Crystal record: Cu2GaBTe3Se (P1)

This crystal was built from Cu2GaBSe4 (I-4; itself a constructed crystal) by replacing 75% of the Se by Te in an ordered pattern.

Our DFT code relaxed the cell in HSE06, with our DFT code's soft PAW datasets, plane waves to 420 eV, Gaussian smearing of 0.02 eV, and energies, forces and stresses corrected to twice the k-points along each axis by r2SCAN's change. A copy was also relaxed with r2SCAN (our DFT code) and the machine-learned potential PET-MAD-S 1.6.

Computing times, on virtual CPUs of a shared AMD EPYC server
Method | k-points | One run
HSE06 (our DFT code) | 3×3×3 | 1.8 min on 1 CPU
r2SCAN (our DFT code) | 6×6×6 | 2.1 min on 2 CPUs
SCAN (GPAW) | 6×6×6 | not given
r2SCANh (VASP) | 3×3×3 | not given
PET-MAD-S 1.6 | n/a | under 1 s on 1 CPU
One run is the wall time to compute the 8-atom cell from scratch, at fixed geometry with those k-points, plus any analysis of its bands, orbitals and charges, which differs between methods. Semilocal runs correct the energies, forces and stresses of HSE06 (our DFT code) and r2SCANh (VASP) for a coarse k-mesh, and a single run's time leaves them out.

Spin-orbit coupling is left out of the properties listed below, though the crystal holds Te. The HSE06 k-mesh is coarse, which can put its gap about 0.05 eV off.

The crystal is triclinic (P1). Its primitive cell in extended XYZ format, in Å:
8
Lattice="-2.9158 2.838 5.553 2.8909 -2.9233 5.584 2.9156 2.9232 -5.5967" pbc="T T T"
B 0.068 2.926 2.814
Cu 5.705 0.068 -0.087
Cu 2.843 -0.084 2.826
Ga 2.96 2.8 -0.067
Te -1.314 1.59 4.074
Te 1.612 1.289 7.07
Te 1.295 1.519 1.5
Se 4.212 1.285 -1.55

Property | HSE06 | r2SCAN | PET-MAD-S 1.6
Band gap (eV) | 1.57 | 0.90 | n/a
Formation energy (eV/atom) | −0.231 | −0.159 | −0.174
Volume per atom (Å³) | 23.28 | 23.10 | 23.13
Bulk modulus (GPa) | n/a | n/a | 62
Harmonic-mean electron mass (m_e) | n/a | 0.231 | n/a
Harmonic-mean hole mass (m_e) | n/a | 0.23 | n/a

In HSE06 the gap is indirect.

At 0 K, HSE06 finds no imaginary vibration at the zone centre. Its HSE06 energy of mixing from Cu2GaBSe4 and Cu2GaBTe4 in the I-4 structure is +13 meV/atom.